Relaxed structures from a DFT study of the 180° domain wall on (010) in polar orthorhombic (Pca21) Hf0.875Zr0.125O2

They can include metastable forms and reference structures, such as a clean host or a free molecule. Learned potentials proposed many of the starting structures, and made any amorphous part.

The alloy with the wall at one place (63 Hf, 144 O and 9 Zr atoms), relaxed in r2SCAN+rVV10:
216
Lattice="5.0481 5.236 0.0012 -5.0481 5.236 0.0006 0.0022 0.008 45.3924" pbc="T T T"
O -1.322 1.55 -0.003
O 1.21 3.761 0.008
O -1.319 4.081 0.036
O 3.731 4.09 -0.001
O -3.846 6.304 0.002
O 1.204 6.302 0.004
O -1.325 6.789 0.011
O 1.206 9.003 0
Hf 0.008 2.531 1.216
Hf -2.506 5.334 1.224
Hf 2.548 5.329 1.22
Hf 0.025 7.763 1.216
O 1.735 1.898 2.236
O 4.269 5.97 2.244
O 1.75 7.137 2.238
O -0.788 5.975 2.256
O -0.841 3.38 2.842
O -3.366 4.485 2.84
O 1.67 4.491 2.83
O -0.838 8.627 2.825
Hf -2.575 2.771 3.89
Zr 2.469 2.763 3.884
Hf -0.054 5.087 3.894
Hf -0.053 10.322 3.891
O -1.299 1.418 4.88
O -3.828 6.429 4.889
O 1.228 6.44 4.878
O -1.294 6.65 4.889
O 1.224 3.834 5.258
O -1.299 4.025 5.254
O 3.758 4.031 5.256
O 1.228 9.061 5.252
Hf -0.034 2.451 6.242
Hf -2.562 5.398 6.241
Hf 2.492 5.401 6.238
Hf -0.033 7.693 6.24
O 1.789 1.924 7.228
O -0.741 5.928 7.221
O 4.314 5.927 7.227
O 1.782 7.154 7.233
O -0.746 3.304 7.934
O -3.263 4.538 7.937
O 1.8 4.536 7.936
O -0.734 8.543 7.942
Hf -2.565 2.785 8.926
Hf 2.485 2.787 8.927
Zr -0.041 5.074 8.921
Hf -0.04 10.304 8.927
O -1.298 1.395 9.891
O -3.824 6.457 9.891
O 1.232 6.465 9.905
O -1.303 6.639 9.906
O 1.232 3.837 10.302
O -1.301 4.008 10.301
O 3.753 4.016 10.296
O 1.227 9.081 10.297
Hf -0.041 2.449 11.259
Hf -2.561 5.406 11.261
Hf 2.492 5.408 11.265
Hf -0.031 7.688 11.264
O 1.786 1.927 12.239
O 4.321 5.929 12.249
O 1.801 7.17 12.248
O -0.735 5.934 12.254
O -0.723 3.312 12.966
O -3.245 4.553 12.971
O 1.794 4.557 12.966
O -0.712 8.552 12.964
Zr 2.489 2.779 13.944
Hf -0.034 5.068 13.95
Hf -2.554 2.79 13.951
Hf -0.029 10.304 13.952
O -1.287 1.402 14.916
O -3.82 6.449 14.935
O 1.229 6.468 14.915
O -1.288 6.625 14.932
O 1.224 3.839 15.319
O -1.292 4.015 15.323
O 3.768 4.014 15.318
O 1.236 9.076 15.325
Hf -0.034 2.449 16.291
Hf -2.555 5.403 16.294
Zr 2.488 5.4 16.293
Hf -0.032 7.69 16.29
O 1.796 1.93 17.279
O -0.731 5.936 17.286
O 4.327 5.941 17.287
O 1.786 7.17 17.284
O -0.73 3.316 17.99
O -3.25 4.549 17.996
O 1.791 4.546 18.003
O -0.733 8.556 17.987
Hf -2.55 2.785 18.976
Hf 2.499 2.782 18.976
Hf -0.03 5.073 18.977
Hf -0.025 10.309 18.979
O -1.29 1.41 19.961
O -3.813 6.449 19.97
O 1.232 6.447 19.963
O -1.291 6.646 19.967
O 1.235 3.816 20.34
O -1.289 4.035 20.341
O 3.759 4.036 20.335
O 1.236 9.056 20.339
Hf -0.044 2.467 21.323
Hf -2.564 5.39 21.322
Hf 2.477 5.388 21.318
Hf -0.04 7.704 21.325
O 1.669 1.839 22.404
O -0.839 5.994 22.38
O 4.199 5.996 22.372
O 1.684 7.088 22.385
O -0.754 3.338 22.978
O -3.272 4.495 22.968
O 1.763 4.503 22.966
O -0.768 8.575 22.968
Hf -2.486 2.712 23.995
Hf 2.566 2.716 23.995
Hf 0.047 5.15 23.987
Zr 0.052 10.407 23.99
O -1.302 1.486 25.228
O 1.232 3.7 25.214
O -1.293 4.181 25.206
O 3.754 4.179 25.209
O -3.814 6.405 25.227
O 1.228 6.394 25.199
O -1.295 6.717 25.216
O 1.238 8.93 25.22
Hf -0.111 2.731 26.431
Hf -2.621 5.161 26.427
Hf 2.416 5.164 26.422
Hf -0.111 7.961 26.426
O -4.351 4.532 27.442
O 0.691 4.536 27.448
O -1.829 3.371 27.458
O 3.226 3.377 27.461
O 0.765 1.889 28.038
O -1.764 6.021 28.041
O 3.27 6.024 28.041
O 0.758 7.118 28.042
Zr -0.036 0.159 29.091
Hf -0.034 5.408 29.097
Hf -2.559 7.727 29.099
Hf 2.49 7.72 29.102
O 1.211 3.84 30.089
O -1.308 4.05 30.087
O 3.728 4.051 30.105
O 1.211 9.059 30.096
O -1.321 1.43 30.471
O -3.839 6.473 30.458
O 1.21 6.459 30.461
O -1.307 6.67 30.451
Hf -0.048 2.798 31.449
Zr -2.57 5.096 31.457
Hf 2.471 5.091 31.454
Hf -0.051 8.033 31.454
O -1.863 3.322 32.446
O 3.172 3.324 32.442
O 0.65 4.558 32.439
O 0.639 9.789 32.442
O 0.667 1.933 33.143
O 0.663 7.173 33.149
O -1.855 5.948 33.159
O 3.18 5.943 33.155
Hf -0.043 0.186 34.136
Hf -0.034 5.42 34.139
Hf -2.563 7.703 34.138
Hf 2.485 7.702 34.14
O 1.222 3.856 35.105
O -1.301 4.031 35.105
O 3.745 4.03 35.109
O 1.221 9.094 35.108
O -1.303 1.413 35.506
O -3.828 6.474 35.506
O 1.221 6.475 35.509
O -1.303 6.648 35.509
Hf -0.036 2.802 36.471
Hf -2.563 5.087 36.469
Hf 2.483 5.082 36.474
Hf -0.041 8.039 36.471
O -1.857 3.329 37.453
O 3.182 3.325 37.46
O 0.661 4.555 37.464
O 0.669 9.785 37.472
O 0.65 1.939 38.171
O -1.879 5.938 38.176
O 3.183 5.938 38.17
O 0.637 7.171 38.171
Hf -0.049 0.18 39.157
Hf -0.052 5.416 39.159
Hf -2.576 7.706 39.156
Zr 2.474 7.715 39.153
O 1.211 3.842 40.142
O 3.735 4.043 40.143
O -1.31 4.051 40.164
O 1.206 9.086 40.161
O -1.313 1.433 40.523
O 1.202 6.448 40.522
O -3.84 6.456 40.52
O -1.319 6.673 40.519
Hf -0.036 2.788 41.507
Hf -2.567 5.106 41.511
Hf 2.49 5.102 41.501
Hf -0.044 8.022 41.509
O -1.749 3.416 42.59
O -4.29 4.492 42.571
O 0.769 4.49 42.557
O -1.766 8.637 42.569
O 3.204 5.987 43.149
O 0.686 7.145 43.148
O 0.678 1.911 43.155
O -1.855 5.995 43.154
Hf 2.401 2.546 44.179
Zr -0.13 5.321 44.174
Hf 4.922 5.344 44.177
Hf 2.392 7.777 44.175

The alloy with the wall at one place (63 Hf, 144 O and 9 Zr atoms), relaxed in r2SCAN+rVV10:
216
Lattice="5.0481 5.236 -0.0011 -5.0481 5.236 -0.0005 -0.0032 -0.0068 45.3923" pbc="T T T"
O -1.283 1.552 0.002
O 1.252 3.765 0
O 3.77 4.077 0.009
O 1.257 8.995 0.009
Hf 0.07 2.521 1.208
Hf -2.459 5.319 1.205
Hf 2.576 5.321 1.207
Hf 0.065 7.752 1.213
O 1.781 1.871 2.243
O -0.732 5.946 2.227
O 4.306 5.95 2.224
O 1.783 7.11 2.24
O -0.8 3.363 2.821
O -3.314 4.459 2.821
O 1.722 4.463 2.825
O -0.81 8.594 2.822
Hf -2.532 2.758 3.879
Hf 2.514 2.76 3.885
Hf -0.006 5.078 3.878
Zr -0.011 10.32 3.872
O -1.26 1.417 4.883
O -3.776 6.44 4.88
O 1.271 6.424 4.874
O -1.247 6.649 4.864
O 1.27 3.822 5.247
O -1.247 4.017 5.232
O 1.272 9.043 5.24
O 3.79 4.016 5.25
Hf 0.006 2.451 6.235
Zr -2.518 5.383 6.24
Hf 2.531 5.394 6.235
Hf 0.007 7.682 6.231
O 1.821 1.925 7.23
O -0.682 5.929 7.222
O 4.355 5.924 7.221
O 1.831 7.157 7.221
O -0.713 3.314 7.925
O -3.233 4.535 7.944
O 1.822 4.538 7.933
O -0.703 8.544 7.93
Hf -2.53 2.777 8.922
Hf 2.522 2.782 8.918
Hf -0.002 5.06 8.919
Hf -0.007 10.298 8.918
O -1.265 1.389 9.889
O -3.79 6.451 9.89
O 1.259 6.451 9.886
O -1.265 6.624 9.885
O 1.261 3.835 10.287
O -1.263 4.005 10.288
O 3.784 4.008 10.29
O 1.259 9.068 10.29
Hf 0 2.442 11.253
Hf -2.526 5.398 11.253
Hf 2.52 5.396 11.253
Hf -0.009 7.679 11.252
O 1.825 1.921 12.241
O -0.703 5.925 12.245
O 1.813 7.153 12.235
O 4.337 5.933 12.251
O -0.678 3.311 12.953
O -3.224 4.545 12.951
O 1.836 4.543 12.957
O -0.692 8.543 12.953
Zr -2.516 2.767 13.933
Hf 2.533 2.775 13.937
Hf 0.009 5.066 13.94
Hf 0.007 10.301 13.936
O -1.248 1.396 14.941
O -3.777 6.439 14.923
O 1.268 6.43 14.945
O -1.253 6.639 14.923
O 1.276 3.808 15.3
O -1.245 4.033 15.304
O 3.797 4.026 15.301
O 1.27 9.049 15.304
Hf 0.001 2.459 16.29
Hf -2.533 5.379 16.282
Hf 2.524 5.376 16.292
Hf -0.007 7.694 16.289
O 1.722 1.844 17.35
O -0.814 5.992 17.339
O 4.246 5.99 17.351
O 1.705 7.065 17.372
O -0.728 3.335 17.931
O -3.248 4.494 17.929
O 1.812 4.487 17.936
O -0.721 8.57 17.937
Hf -2.436 2.704 18.955
Hf 2.604 2.699 18.962
Zr 0.086 5.16 18.954
Hf 0.083 10.374 18.956
O -1.257 1.463 20.174
O 1.276 3.678 20.185
O -1.253 4.164 20.178
O 3.796 4.163 20.175
O -3.782 6.376 20.171
O 1.268 6.387 20.209
O -1.262 6.705 20.185
O 1.273 8.918 20.17
Hf -0.074 2.704 21.39
Hf -2.596 5.138 21.393
Hf 2.457 5.133 21.397
Hf -0.057 7.936 21.39
O -1.799 3.332 22.412
O -4.319 4.498 22.416
O 0.739 4.493 22.428
O -1.784 8.57 22.409
O 0.789 1.84 22.998
O -1.72 5.977 23.004
O 3.316 5.983 23.013
O 0.792 7.088 23.016
Hf 0.005 0.146 24.063
Hf 0.005 5.38 24.068
Zr -2.518 7.705 24.057
Hf 2.526 7.697 24.063
O 1.245 3.818 25.063
O -1.276 4.027 25.052
O 3.78 4.038 25.062
O 1.25 9.049 25.052
O -1.276 1.407 25.424
O -3.806 6.437 25.429
O 1.251 6.443 25.428
O -1.272 6.633 25.432
Hf -0.015 2.774 26.414
Hf -2.54 5.067 26.412
Hf 2.514 5.07 26.414
Hf -0.014 8.017 26.415
O -1.83 3.314 27.406
O -4.362 4.541 27.4
O 0.694 4.539 27.395
O -1.837 8.544 27.401
O 0.686 1.925 28.115
O -1.848 5.932 28.11
O 3.215 5.929 28.11
O 0.698 7.164 28.108
Hf -0.008 0.164 29.099
Zr -0.007 5.393 29.095
Hf -2.533 7.681 29.1
Hf 2.517 7.682 29.099
O 1.255 3.828 30.08
O -1.279 4.002 30.078
O 3.776 4.01 30.065
O 1.25 9.073 30.065
O -1.275 1.387 30.47
O -3.801 6.451 30.469
O 1.253 6.46 30.474
O -1.28 6.63 30.475
Hf -0.015 2.78 31.438
Hf -2.539 5.06 31.437
Hf 2.513 5.061 31.437
Hf -0.009 8.019 31.433
O -1.846 3.299 32.423
O -4.367 4.538 32.423
O 0.686 4.534 32.427
O -1.836 8.539 32.413
O 0.667 1.914 33.139
O -1.842 5.911 33.14
O 3.197 5.915 33.144
O 0.672 7.158 33.139
Hf -0.015 0.165 34.124
Hf -0.017 5.397 34.124
Zr -2.535 7.685 34.121
Hf 2.505 7.681 34.121
O 1.234 3.836 35.1
O -1.282 4.009 35.096
O 3.778 4.01 35.102
O 1.246 9.072 35.095
O -1.278 1.401 35.486
O -3.81 6.447 35.502
O 1.239 6.459 35.487
O -1.278 6.619 35.505
Hf -0.018 2.78 36.464
Hf -2.54 5.061 36.464
Zr 2.511 5.072 36.472
Hf -0.012 8.016 36.465
O -1.845 3.301 37.452
O -4.364 4.532 37.458
O 0.672 4.527 37.462
O -1.832 8.534 37.46
O 0.678 1.917 38.166
O -1.848 5.918 38.169
O 3.211 5.921 38.177
O 0.689 7.147 38.159
Hf -0.024 5.396 39.15
Hf -2.549 7.682 39.148
Hf -0.016 0.156 39.153
Hf 2.504 7.686 39.151
O 1.242 3.822 40.141
O -1.282 4.019 40.137
O 3.766 4.02 40.144
O 1.242 9.056 40.135
O -1.284 1.412 40.516
O -3.807 6.43 40.511
O 1.239 6.433 40.512
O -1.284 6.651 40.511
Hf -0.007 2.764 41.499
Hf -2.526 5.079 41.494
Hf 2.516 5.079 41.495
Hf -0.006 7.999 41.498
O -4.247 4.47 42.546
O -1.731 3.38 42.561
O 0.79 4.473 42.556
O -1.719 8.628 42.576
O 0.719 1.892 43.141
O -1.811 5.966 43.138
O 3.223 5.971 43.142
O 0.706 7.128 43.15
Hf -0.097 5.318 44.161
Zr 4.947 5.297 44.161
Hf -2.616 7.753 44.168
Hf 2.436 7.756 44.168
O -1.276 4.081 45.373
O -3.801 6.296 45.383
O 1.244 6.294 45.38
O -1.28 6.776 45.387

The alloy with the wall at one place (63 Hf, 144 O and 9 Zr atoms), relaxed in r2SCAN+rVV10:
216
Lattice="5.0481 5.236 0 -5.0481 5.236 0 -0.0058 -0.0138 45.3923" pbc="T T T"
O -1.285 1.551 0.003
O 1.249 3.764 0
O 3.767 4.076 0.009
O 1.255 8.993 0.01
Hf 0.067 2.519 1.209
Hf -2.461 5.316 1.206
Hf 2.574 5.319 1.208
Hf 0.062 7.751 1.214
O 1.776 1.868 2.245
O -0.737 5.945 2.228
O 4.301 5.95 2.227
O 1.778 7.106 2.242
O -0.805 3.363 2.819
O -3.319 4.456 2.819
O 1.717 4.459 2.823
O -0.815 8.594 2.821
Hf -2.534 2.756 3.879
Hf 2.512 2.757 3.885
Hf -0.008 5.077 3.878
Zr -0.013 10.32 3.873
O -1.262 1.418 4.885
O -3.778 6.437 4.883
O 1.268 6.421 4.877
O -1.249 6.649 4.867
O 1.268 3.818 5.245
O -1.249 4.018 5.23
O 3.788 4.017 5.249
O 1.27 9.039 5.24
Hf 0.003 2.452 6.237
Zr -2.521 5.38 6.241
Hf 2.528 5.391 6.237
Hf 0.004 7.683 6.233
O 1.809 1.918 7.239
O -0.694 5.934 7.23
O 4.342 5.931 7.231
O 1.82 7.151 7.229
O -0.719 3.318 7.921
O -3.238 4.53 7.939
O 1.815 4.532 7.928
O -0.709 8.548 7.926
Hf -2.524 2.77 8.921
Hf 2.527 2.776 8.917
Hf 0.003 5.066 8.918
Hf -0.001 10.304 8.92
O -1.259 1.403 9.915
O -3.785 6.436 9.914
O 1.265 6.435 9.906
O -1.261 6.638 9.905
O 1.266 3.811 10.279
O -1.257 4.027 10.28
O 3.79 4.033 10.281
O 1.265 9.045 10.28
Hf -0.008 2.461 11.267
Hf -2.533 5.38 11.266
Hf 2.511 5.381 11.268
Hf -0.016 7.696 11.263
O 1.716 1.851 12.326
O -0.809 5.994 12.328
O 1.707 7.088 12.313
O 4.222 6.01 12.351
O -0.716 3.35 12.915
O -3.259 4.506 12.909
O 1.798 4.507 12.917
O -0.729 8.58 12.909
Zr -2.443 2.678 13.934
Hf 2.6 2.701 13.933
Hf 0.071 5.138 13.939
Hf 0.082 10.371 13.933
O 3.791 4.157 15.149
O -1.265 6.698 15.15
O -1.264 1.453 15.189
O 1.267 3.677 15.153
O -1.255 4.16 15.162
O -3.789 6.377 15.152
O 1.256 6.37 15.159
O 1.265 8.912 15.155
Hf -0.071 2.706 16.375
Hf -2.603 5.136 16.368
Hf 2.462 5.141 16.367
Hf -0.079 7.938 16.37
O -1.789 3.35 17.407
O -4.329 4.509 17.389
O 0.734 4.507 17.387
O -1.801 8.578 17.393
O 0.788 1.859 17.992
O -1.74 6 17.977
O 3.313 5.989 17.992
O 0.801 7.099 17.98
Hf 0 0.144 19.042
Zr 0.002 5.371 19.034
Hf -2.522 7.696 19.044
Hf 2.527 7.695 19.043
O 1.253 3.803 20.041
O -1.282 4.021 20.043
O 3.773 4.028 20.028
O 1.246 9.048 20.026
O -1.276 1.397 20.405
O -3.802 6.435 20.403
O 1.25 6.442 20.408
O -1.282 6.64 20.407
Hf -0.018 2.772 21.393
Hf -2.543 5.062 21.393
Hf 2.51 5.064 21.391
Hf -0.01 8.008 21.387
O -1.841 3.298 22.379
O -4.362 4.531 22.379
O 0.693 4.528 22.384
O -1.829 8.539 22.369
O 0.68 1.907 23.086
O -1.827 5.912 23.086
O 3.211 5.916 23.092
O 0.687 7.15 23.089
Hf -0.008 0.16 24.076
Hf -0.006 5.394 24.079
Zr -2.527 7.683 24.072
Hf 2.514 7.676 24.077
O -1.274 4.002 25.045
O 1.252 9.068 25.045
O 1.248 3.837 25.051
O 3.782 4.013 25.054
O -1.275 1.389 25.445
O 1.252 6.453 25.447
O -3.804 6.448 25.452
O -1.27 6.615 25.454
Hf -0.011 2.777 26.412
Hf -2.536 5.057 26.412
Hf 2.517 5.061 26.414
Hf -0.011 8.019 26.415
O -1.836 3.306 27.403
O -4.368 4.541 27.396
O 0.687 4.54 27.39
O -1.843 8.536 27.398
O 0.674 1.927 28.123
O -1.86 5.922 28.118
O 3.203 5.92 28.119
O 0.687 7.166 28.116
Hf -0.011 0.163 29.1
Zr -0.009 5.391 29.097
Hf -2.536 7.676 29.102
Hf 2.515 7.677 29.102
O 1.254 3.827 30.079
O -1.28 3.997 30.078
O 3.775 4.005 30.064
O 1.249 9.072 30.065
O -1.276 1.383 30.472
O -3.802 6.45 30.472
O 1.252 6.458 30.477
O -1.281 6.625 30.477
Hf -0.016 2.777 31.439
Hf -2.54 5.057 31.438
Hf 2.512 5.058 31.437
Hf -0.009 8.016 31.433
O -1.847 3.296 32.422
O -4.368 4.536 32.423
O 0.684 4.532 32.427
O -1.838 8.536 32.413
O 0.665 1.912 33.14
O -1.844 5.907 33.141
O 3.195 5.912 33.146
O 0.671 7.155 33.14
Hf -0.016 0.163 34.125
Hf -0.018 5.395 34.125
Zr -2.536 7.682 34.122
Hf 2.504 7.679 34.122
O 1.233 3.834 35.101
O -1.283 4.006 35.096
O 3.777 4.007 35.102
O 1.245 9.07 35.096
O -1.279 1.398 35.486
O -3.811 6.444 35.503
O 1.238 6.457 35.487
O -1.279 6.617 35.505
Hf -0.019 2.778 36.465
Hf -2.541 5.059 36.465
Zr 2.51 5.069 36.472
Hf -0.013 8.014 36.465
O -1.846 3.298 37.452
O -4.365 4.529 37.458
O 0.671 4.525 37.462
O -1.833 8.532 37.46
O 0.677 1.914 38.166
O -1.849 5.916 38.169
O 3.21 5.919 38.178
O 0.688 7.145 38.159
Hf -2.551 7.68 39.149
Hf -0.018 0.154 39.153
Hf -0.025 5.394 39.15
Hf 2.502 7.684 39.152
O 1.241 3.821 40.141
O -1.284 4.018 40.138
O 3.764 4.018 40.144
O 1.241 9.055 40.136
O -1.285 1.41 40.516
O -3.809 6.428 40.512
O 1.238 6.431 40.512
O -1.286 6.649 40.511
Hf -0.009 2.763 41.5
Hf -2.528 5.077 41.494
Hf 2.514 5.077 41.495
Hf -0.008 7.998 41.498
O -4.25 4.469 42.546
O -1.735 3.378 42.56
O 0.787 4.472 42.555
O -1.722 8.627 42.577
O 0.717 1.891 43.142
O -1.813 5.965 43.138
O 3.22 5.97 43.143
O 0.704 7.127 43.15
Hf 2.43 2.515 44.169
Hf -0.099 5.317 44.162
Zr 4.945 5.296 44.162
Hf 2.434 7.754 44.17
O -1.281 4.073 45.372
O -3.805 6.287 45.384
O 1.239 6.286 45.381
O -1.285 6.768 45.387

The alloy with the wall at one place (63 Hf, 144 O and 9 Zr atoms), relaxed in r2SCAN+rVV10:
216
Lattice="5.0481 5.236 0 -5.0481 5.236 0 -0.0058 -0.0138 45.3923" pbc="T T T"
O -1.328 1.55 0.013
O 1.208 3.764 0.011
O 3.725 4.076 0.02
O -3.843 6.301 0.002
O 1.202 6.3 -0.001
O -1.322 6.781 0.005
O 1.213 8.993 0.022
Hf 0.024 2.519 1.219
Hf -2.504 5.317 1.215
Hf 2.531 5.319 1.218
Hf 0.02 7.751 1.224
O -0.778 5.944 2.237
O 4.26 5.948 2.236
O 1.736 1.87 2.253
O 1.737 7.108 2.251
O -0.845 3.361 2.832
O -3.36 4.458 2.831
O 1.677 4.461 2.836
O -0.855 8.593 2.833
Hf -2.577 2.758 3.89
Hf 2.469 2.759 3.895
Hf -0.051 5.077 3.889
Zr -0.056 10.319 3.884
O -1.306 1.416 4.893
O -3.822 6.44 4.891
O 1.225 6.424 4.885
O -1.293 6.648 4.875
O -1.293 4.016 5.242
O 1.225 3.822 5.257
O 3.744 4.014 5.261
O 1.226 9.042 5.251
Hf -0.039 2.451 6.245
Zr -2.563 5.383 6.25
Hf 2.486 5.394 6.246
Hf -0.039 7.682 6.242
O 1.777 1.926 7.24
O -0.727 5.928 7.232
O 4.31 5.924 7.232
O 1.787 7.158 7.231
O -0.758 3.314 7.936
O 1.777 4.538 7.944
O -0.748 8.544 7.942
O -3.278 4.536 7.955
Hf -2.576 2.778 8.932
Hf 2.476 2.783 8.928
Hf -0.048 5.06 8.93
Hf -0.053 10.298 8.931
O -1.311 1.388 9.898
O -3.836 6.453 9.899
O 1.213 6.453 9.895
O -1.311 6.623 9.894
O 1.215 3.837 10.298
O -1.309 4.004 10.3
O 3.738 4.007 10.301
O 1.213 9.071 10.303
Hf -0.046 2.442 11.263
Hf -2.572 5.401 11.262
Hf 2.474 5.399 11.263
Hf -0.054 7.678 11.261
O 1.788 1.927 12.244
O -0.74 5.921 12.248
O 1.777 7.16 12.238
O 4.301 5.927 12.254
O -0.723 3.307 12.968
O 1.791 4.548 12.972
O -3.267 4.551 12.966
O -0.735 8.539 12.969
Zr -2.573 2.776 13.945
Hf 2.478 2.783 13.949
Hf -0.048 10.298 13.95
Hf -0.047 5.061 13.952
O -1.303 1.383 14.929
O 1.212 6.447 14.93
O -3.831 6.455 14.915
O -1.309 6.626 14.915
O 1.22 3.833 15.32
O -1.301 4.012 15.326
O 3.742 4.005 15.32
O 1.214 9.076 15.326
Hf -0.043 2.442 16.288
Hf -2.576 5.399 16.283
Hf 2.481 5.396 16.288
Hf -0.049 7.68 16.286
O 1.778 1.915 17.278
O -0.756 5.927 17.269
O 4.305 5.921 17.278
O 1.77 7.145 17.285
O -0.744 3.296 17.984
O -3.259 4.535 17.987
O 1.8 4.529 17.986
O -0.733 8.534 17.991
Hf -2.561 2.776 18.971
Hf 2.489 2.775 18.974
Zr -0.038 5.073 18.967
Hf -0.035 10.302 18.972
O -1.297 1.403 19.959
O -3.822 6.437 19.959
O 1.231 6.445 19.974
O -1.302 6.646 19.979
O 1.233 3.807 20.337
O -1.299 4.028 20.339
O 3.755 4.032 20.334
O 1.229 9.051 20.335
Hf -0.055 2.462 21.318
Hf -2.576 5.383 21.323
Hf 2.478 5.381 21.324
Hf -0.045 7.7 21.325
O 1.663 1.846 22.375
O -0.865 6.011 22.406
O 4.199 5.996 22.384
O 1.677 7.088 22.385
O -0.772 3.344 22.965
O -3.291 4.506 22.973
O 1.746 4.505 22.962
O -0.757 8.591 22.968
Hf -2.49 2.702 23.993
Zr 2.565 2.681 23.988
Hf 0.039 5.136 23.992
Hf 0.035 10.378 23.992
O -1.304 1.465 25.211
O 1.226 3.678 25.209
O -1.3 4.158 25.21
O 3.755 4.165 25.215
O -3.833 6.373 25.221
O 1.224 6.378 25.202
O -1.3 6.691 25.24
O 1.225 8.914 25.212
Hf -0.115 2.7 26.425
Hf -2.637 5.137 26.427
Hf 2.414 5.144 26.42
Hf -0.118 7.949 26.434
O 0.688 4.51 27.438
O -1.83 3.349 27.459
O 3.206 3.346 27.455
O 0.685 9.746 27.452
O 0.744 1.863 28.049
O -1.788 5.997 28.044
O 3.277 5.995 28.036
O 0.76 7.097 28.036
Hf -0.044 0.147 29.098
Zr -0.043 5.371 29.091
Hf -2.567 7.697 29.101
Hf 2.483 7.697 29.098
O 1.207 3.805 30.098
O -1.327 4.022 30.1
O 3.728 4.032 30.085
O 1.202 9.049 30.084
O -1.323 1.399 30.459
O -3.848 6.436 30.46
O 1.205 6.443 30.462
O -1.327 6.641 30.467
Hf -2.589 5.064 31.449
Hf 2.463 5.065 31.448
Hf -0.057 8.01 31.444
Hf -0.064 2.772 31.45
O -1.885 3.301 32.438
O 3.172 3.305 32.428
O 0.647 4.527 32.442
O 0.642 9.768 32.438
O 0.633 1.906 33.142
O -1.876 5.914 33.144
O 3.163 5.918 33.148
O 0.639 7.149 33.142
Hf -0.058 0.161 34.133
Hf -0.06 5.393 34.133
Zr -2.578 7.685 34.13
Hf 2.462 7.681 34.131
O 1.19 3.832 35.112
O -1.327 4.009 35.108
O 3.733 4.01 35.113
O 1.201 9.067 35.107
O -1.322 1.4 35.494
O -3.854 6.443 35.511
O 1.194 6.455 35.495
O -1.322 6.618 35.513
Hf -0.062 2.777 36.475
Hf -2.584 5.059 36.474
Zr 2.467 5.07 36.482
Hf -0.057 8.013 36.475
O -1.888 3.299 37.463
O 3.172 3.296 37.471
O 0.629 4.524 37.473
O 0.641 9.765 37.469
O 0.635 1.913 38.175
O -1.892 5.917 38.179
O 3.167 5.92 38.188
O 0.645 7.144 38.168
Hf -0.061 0.154 39.163
Hf -0.069 5.394 39.16
Hf -2.594 7.68 39.158
Hf 2.459 7.684 39.162
O -1.327 4.018 40.148
O 1.197 9.054 40.147
O 1.197 3.82 40.152
O 3.721 4.018 40.154
O -1.329 1.411 40.526
O -3.852 6.428 40.522
O 1.194 6.431 40.522
O -1.33 6.649 40.521
Hf -0.053 2.762 41.51
Hf -2.571 5.077 41.504
Hf 2.47 5.078 41.505
Hf -0.052 7.997 41.508
O -1.777 3.379 42.571
O -4.292 4.468 42.557
O 0.745 4.471 42.566
O -1.764 8.627 42.588
O -1.855 5.966 43.148
O 0.674 1.891 43.152
O 3.178 5.971 43.153
O 0.661 7.127 43.16
Hf 2.388 2.516 44.179
Hf -0.142 5.317 44.172
Zr 4.902 5.296 44.172
Hf 2.392 7.755 44.18
O -1.323 4.073 45.382
